Relaxed surfaces of Rb2Ra2TeMn3O12 (P-3m1)

Miller indices refer to the conventional cell with roughly a = 6.0 Å, c = 10.0 Å. A slab's termination, or an adsorbate's site, needn't be the most stable one. Unless it was free, the lattice is the bulk crystal's, which may come from another functional.

A (11-21) slab (24 Mn, 96 O, 16 Ra, 16 Rb and 8 Te atoms), relaxed in r2SCAN+U:
160
Lattice="10.3112 0 0 -0.0003 20.8319 0 0 0 29.0453" pbc="T T F"
O 0.509 20.679 7.661
O 1.764 3.156 8.351
Te 0.088 2.443 8.457
Rb 6.894 2.68 8.568
O 3.736 10.43 8.948
O 9.435 18.627 8.9
Rb 3.085 0.605 9.058
O 6.059 8.668 9.135
Mn 10.152 20.302 9.101
O 8.581 0.186 9.227
O 9.49 3.736 9.517
O 6.025 5.917 9.475
O 0.806 16.433 9.56
Mn 5.127 10.028 9.713
O 0.516 1.22 9.882
O 4.445 3.538 10.049
Ra 1.815 8.811 10.116
O 9.67 13.85 10.057
Ra 7.119 18.96 10.083
O 1.098 19.394 10.121
Mn 5.272 7.414 10.262
Mn 10.191 17.955 10.429
O 5.928 11.231 10.486
O 3.781 6.401 10.563
O 5.77 1.067 10.707
O 8.856 16.576 10.719
O 0.841 11.318 10.809
Ra 3.134 16.489 10.809
Mn 5.139 5.117 10.882
Ra 8.549 5.747 10.871
Mn 0.017 15.537 10.899
O 4.5 8.986 11.03
Rb 7.053 13.995 11.121
Rb 1.7 3.733 11.198
O 6.576 3.849 11.328
O 1.592 14.191 11.309
O 4.317 19.445 11.426
O 9.635 8.951 11.53
Te 5.068 2.619 11.63
Te 0.103 12.988 11.564
O 9.29 19.065 11.59
O 5.888 6.677 11.804
Rb 8.627 1.251 11.905
O 3.569 1.437 11.942
Rb 3.476 11.978 11.942
O 0.75 16.963 11.943
O 8.939 11.73 11.989
O 5.835 17.106 12.091
Mn 5.018 0.103 12.299
O 0.734 6.602 12.259
Mn 0.035 10.495 12.378
O 4.358 4.23 12.478
O 9.644 14.464 12.536
O 6.481 19.87 12.64
O 1.495 9.316 12.748
Ra 6.98 9.694 12.762
O 4.466 14.66 12.846
Ra 1.518 19.911 12.756
O 9.542 4.219 12.998
Mn 5.091 18.638 12.977
Mn 0.016 8.171 13.104
O 5.79 1.741 13.177
O 0.808 12.08 13.194
O 3.694 17.403 13.365
O 8.867 6.993 13.479
Ra 8.681 17.227 13.529
Ra 3.432 6.747 13.622
O 5.923 12.255 13.632
Mn 5.195 16.334 13.651
O 0.68 1.792 13.759
Mn 0.006 5.868 13.82
O 4.318 20.15 13.832
O 9.613 9.721 13.932
O 6.671 15.053 14.054
O 1.438 4.579 14.212
Rb 1.737 15.062 14.169
Rb 6.792 4.393 14.303
O 4.427 9.9 14.376
Te 5.203 13.864 14.462
O 5.889 17.821 14.495
Te 10.269 3.374 14.589
O 9.584 20.248 14.556
O 0.733 7.338 14.675
Rb 8.681 12.845 14.749
O 3.723 12.659 14.839
Rb 3.423 2.176 14.883
O 8.802 2.184 14.997
O 5.858 7.517 15.119
Mn 5.154 11.37 15.231
O 0.843 17.92 15.219
O 4.481 15.446 15.292
Mn 10.278 0.903 15.4
O 9.549 4.983 15.419
Ra 1.728 10.49 15.43
Ra 6.793 0.011 15.524
O 6.605 10.244 15.572
O 1.467 20.667 15.686
O 4.352 5.157 15.858
Mn 5.145 9.067 15.947
O 9.683 15.497 15.875
O 5.93 13.018 16.054
Mn 0.07 19.431 16.073
O 0.695 2.578 16.205
Ra 8.492 7.543 16.289
O 3.665 7.922 16.303
Ra 3.641 18.16 16.295
O 8.991 18.2 16.412
O 5.828 2.773 16.515
O 0.803 13.007 16.573
Mn 5.125 6.743 16.673
O 4.427 10.635 16.792
Mn 0.143 17.134 16.752
O 9.638 0.132 16.961
O 4.411 0.274 17.108
Rb 1.684 5.259 17.11
O 6.533 5.508 17.062
O 1.593 15.801 17.11
Rb 6.847 15.987 17.148
O 9.583 10.561 17.247
Te 0.093 14.619 17.421
Te 5.057 4.25 17.488
O 5.837 8.287 17.521
O 6.182 19.005 17.461
O 0.844 18.624 17.625
O 3.568 3.046 17.743
O 8.896 13.388 17.724
Rb 8.419 3.243 17.93
Rb 3.46 13.506 17.854
O 0.66 8.251 18.022
Ra 2.027 0.749 18.241
Mn 5.144 1.701 18.152
O 4.32 5.919 18.242
Ra 6.924 11.491 18.181
Mn 0.022 12.12 18.17
O 6.617 0.662 18.332
O 9.703 16.17 18.345
O 1.38 10.837 18.488
O 9.544 6.006 18.565
Mn 5.282 20.115 18.621
Mn 10.199 9.824 18.789
Ra 3.345 8.427 18.936
O 4.064 18.674 18.929
O 5.802 3.388 18.994
O 0.716 13.699 19.003
Ra 8.353 19.109 18.967
O 4.645 16.017 19.169
Mn 0.033 7.21 19.338
O 4.354 0.804 19.49
O 5.982 13.501 19.535
O 9.447 11.321 19.576
O 6.892 17.052 19.823
O 9.413 8.57 19.916
Rb 2.076 16.633 19.993
Mn 5.32 17.767 19.951
O 1.424 6.808 20.104
O 6.037 19.443 20.151
Rb 8.579 14.555 20.484
Te 5.074 14.794 20.595
O 3.397 14.082 20.701
O 4.652 17.391 21.391

A (21-32) slab (18 Mn, 72 O, 12 Ra, 12 Rb and 6 Te atoms), relaxed in r2SCAN+U with the first 50 atoms held:
120
Lattice="11.6225 0 0 5.522 14.5229 0 0 0 27.9365" pbc="T T F"
O 3.171 1.66 11.948
O 5.959 8.95 11.965
Mn 4.816 0.804 12.116
O 3.781 6.992 12.077
O 6.583 14.265 12.077
O 8.788 1.95 12.229
Mn 7.753 8.139 12.19
O 11.508 9.2 12.229
O 12.132 14.515 12.341
O 9.397 7.282 12.358
O 6.611 6.616 12.741
O 9.338 13.875 12.715
Rb 15.181 13.7 12.916
Ra 12.546 6.491 12.969
Te 7.047 1.741 13.061
Mn 9.808 9.002 13.061
Rb 4.435 4.305 13.205
Ra 7.07 11.513 13.152
O 10.278 4.13 13.406
O 13.005 11.388 13.38
O 7.484 3.489 13.78
O 10.218 10.722 13.763
O 5.306 1.531 13.893
O 8.108 8.804 13.893
Mn 11.863 9.866 13.931
Mn 9.278 2.678 14.005
O 13.033 3.739 14.044
O 4.212 11.012 14.044
O 10.923 1.821 14.173
O 13.657 9.054 14.156
O 10.863 8.414 14.531
O 8.136 1.155 14.556
Rb 5.084 8.239 14.731
Ra 2.449 1.03 14.785
Mn 11.333 3.541 14.876
Te 14.094 10.803 14.876
Ra 8.595 6.052 14.967
Rb 11.482 13.367 15.021
O 2.908 5.927 15.195
O 5.703 13.192 15.221
O 11.743 5.261 15.578
O 14.531 12.551 15.596
O 9.633 3.343 15.708
Mn 1.766 4.405 15.746
O 12.353 10.593 15.708
Mn 4.702 11.74 15.821
O 5.737 5.551 15.859
O 8.457 12.801 15.859
O 3.559 3.593 15.972
O 6.347 10.883 15.989
O 11.647 5.34 7.973
O 5.86 12.787 8.625
O 2.863 5.452 8.694
O 9.073 5.755 8.685
Mn 10.295 4.675 8.801
O 9.811 3.112 8.888
O 12.882 3.361 9.219
Rb 6.705 10.13 9.335
Te 15.468 12.625 9.391
Ra 3.787 2.942 9.536
Mn 12.86 5.091 9.457
Rb 7.903 1.039 9.61
O 1.705 0.458 9.796
O 4.416 7.851 9.772
Ra 10.475 7.769 9.873
O 15.979 14.354 10.04
O 13.105 7.033 10.142
O 13.758 12.548 10.234
Mn 6.231 13.516 10.233
Mn 3.202 6.327 10.27
O 4.509 0.129 10.446
O 11.052 5.07 10.354
O 7.286 7.446 10.435
O 5.063 5.457 10.504
O 7.838 12.673 10.621
O 4.917 11.959 10.839
O 2.303 4.873 11.026
Rb 7.989 4.68 11.138
Te 5.504 7.194 11.201
Mn 8.244 14.418 11.24
Ra 11.61 2.281 11.264
Ra 11.124 12.155 11.354
O 6.007 2.331 11.542
Rb 14.649 9.75 11.451
O 8.793 9.581 11.56
O 12.347 2.962 16.377
O 15.134 10.213 16.394
Rb 6.492 2.794 16.486
Ra 10.016 0.389 16.583
Te 4.014 5.35 16.736
Ra 9.531 10.263 16.672
Mn 6.796 12.648 16.696
Rb 13.151 7.864 16.799
O 7.215 7.67 16.911
O 4.601 0.584 17.098
O 7.203 14.394 17.315
O 4.455 7.087 17.433
O 2.233 5.098 17.502
O 5.009 12.415 17.49
O 10.088 7.473 17.582
Mn 6.316 6.217 17.667
Mn 8.809 13.551 17.703
O 12.905 14.518 17.703
O 8.036 5.511 17.795
O 10.684 12.713 17.897
Ra 10.666 4.774 18.064
O 7.813 12.086 18.14
O 5.102 4.693 18.165
Rb 13.238 11.504 18.327
Ra 5.73 9.601 18.401
Mn 8.281 7.453 18.48
Te 11.195 14.442 18.546
Rb 2.813 2.414 18.602
O 8.258 9.183 18.717
O 11.329 9.432 19.048
Mn 10.846 7.868 19.136
O 6.655 7.092 19.243
O 12.067 6.788 19.251
O 9.181 14.28 19.312
O 9.493 7.204 19.964

A (10-13) slab (24 Mn, 96 O, 16 Ra, 16 Rb and 8 Te atoms), relaxed in r2SCAN+U with the first 62 atoms held:
160
Lattice="11.9069 0 0 -2.9747 18.4096 0 0 0 27.0369" pbc="T T F"
Mn 0.002 7.257 11.54
Mn 5.955 7.257 11.54
O 2.979 14.92 11.885
O 8.932 14.92 11.885
Rb 0.002 15.128 12.022
Rb 5.956 15.128 12.022
O 1.26 6.015 12.125
O 4.697 6.015 12.125
O 7.213 6.015 12.125
O 10.65 6.015 12.125
O 1.719 1.571 12.182
O 4.236 1.571 12.182
O 7.673 1.571 12.182
O 10.189 1.571 12.182
Te 2.979 12.998 12.153
Te 8.932 12.998 12.153
Rb 0.002 10.867 12.285
Rb 5.956 10.867 12.285
O 2.979 11.076 12.422
O 8.932 11.076 12.422
Mn 2.978 0.329 12.767
Mn 8.931 0.329 12.767
O 0.002 7.846 13.307
O 5.955 7.846 13.307
Ra 2.978 8.169 13.296
Ra 8.932 8.169 13.296
O -1.269 17.401 13.486
O 1.275 17.401 13.485
O 4.684 17.401 13.486
O 7.229 17.401 13.485
Mn 0.002 5.959 13.551
Mn 5.955 5.959 13.551
O -1.702 12.927 13.617
O 1.707 12.928 13.617
O 4.251 12.927 13.617
O 7.66 12.928 13.617
Ra 2.978 3.749 13.806
Ra 8.932 3.749 13.806
O 0.001 4.072 13.796
O 5.955 4.072 13.796
Mn 2.979 11.589 14.336
Mn 8.932 11.589 14.336
O 2.978 0.843 14.68
O 8.931 0.843 14.68
Rb 0.001 1.051 14.817
Rb 5.954 1.051 14.817
O 1.721 10.348 14.921
O 4.237 10.347 14.921
O 7.674 10.348 14.921
O 10.191 10.347 14.921
Te 0.003 17.33 14.949
Te 5.956 17.33 14.949
O 1.26 5.904 14.977
O 4.697 5.904 14.978
O 7.213 5.904 14.977
O 10.65 5.904 14.978
Rb 2.98 15.2 15.081
Rb 8.933 15.2 15.081
O 0.003 15.408 15.218
O 5.956 15.408 15.218
Mn 0.002 4.662 15.562
Mn 5.955 4.662 15.562
O 3.676 3.054 7.444
O 9.628 3.056 7.443
Mn 2.958 15.632 7.848
Mn 8.91 15.633 7.848
O 2.971 13.637 8.158
O 8.924 13.638 8.157
O 1.316 4.017 8.326
O 7.267 4.015 8.327
Mn 2.568 3.05 8.56
Mn 8.522 3.049 8.559
Ra -0.007 13.307 8.656
Ra 5.946 13.307 8.657
O 2.059 1.507 9.058
O 8.015 1.505 9.057
O -0.001 10.588 9.144
O 5.952 10.588 9.143
Te -0.007 8.681 9.271
Te 5.945 8.681 9.271
O -1.686 15.549 9.34
O 1.66 15.53 9.347
O 4.267 15.549 9.34
O 7.614 15.53 9.348
Rb 2.972 10.689 9.534
Rb 8.926 10.687 9.535
O 4.764 1.275 9.695
O 10.719 1.275 9.695
Rb 2.962 6.267 9.77
Rb 8.917 6.266 9.768
O -0.013 6.608 9.804
O 5.94 6.608 9.804
Mn 2.97 14.376 9.901
Mn 8.924 14.376 9.901
O 3.185 3.41 10.152
O 9.139 3.409 10.151
Mn 3.286 1.43 10.574
Mn 9.241 1.429 10.574
O -1.295 8.601 10.729
O 1.295 8.594 10.717
O 4.658 8.601 10.73
O 7.248 8.593 10.716
O -1.702 13.016 10.698
O 1.699 13.014 10.705
O 4.251 13.016 10.698
O 7.653 13.013 10.705
Ra 0.038 3.506 10.873
Ra 5.99 3.509 10.872
O 0.07 18.078 11.047
O 6.023 18.078 11.047
Ra 3.035 17.703 11.098
Ra 8.989 17.704 11.096
O 3.043 12.243 16.058
O 8.996 12.243 16.058
Ra 0.071 12.606 16.094
Ra 6.024 12.606 16.093
Ra 0.022 8.372 16.236
Ra 5.975 8.372 16.236
O -1.303 17.399 16.33
O 4.651 17.398 16.33
O 1.297 3.34 16.389
O 4.665 3.327 16.38
O 7.251 3.34 16.389
O 10.619 3.327 16.38
O 1.291 17.297 16.373
O 7.244 17.297 16.374
Mn 3.267 10.467 16.517
Mn 9.221 10.467 16.517
O 3.16 8.491 16.923
O 9.113 8.491 16.923
O -0.013 5.326 17.295
O 5.941 5.326 17.295
Rb 2.964 5.643 17.344
Rb 8.918 5.643 17.344
Mn 0.109 15.878 17.34
Mn 6.063 15.877 17.34
O -1.21 10.603 17.397
O 4.743 10.603 17.397
Rb 2.991 1.256 17.512
Rb 8.944 1.256 17.512
O -1.216 14.917 17.493
O 4.738 14.917 17.492
O 1.411 14.896 17.598
O 7.365 14.895 17.598
Te 0.001 3.256 17.839
Te 5.954 3.255 17.839
O 0.009 1.351 17.972
O 5.962 1.35 17.971
O 2.031 10.388 18.011
O 7.985 10.388 18.011
Ra 3.065 17.083 18.406
Ra 9.019 17.084 18.406
Mn 8.505 8.85 18.523
Mn 2.551 8.85 18.523
O 0.117 16.915 18.656
O 6.071 16.914 18.656
O 1.306 7.877 18.767
O 7.26 7.877 18.766
O 3.673 8.846 19.619
O 9.627 8.846 19.619
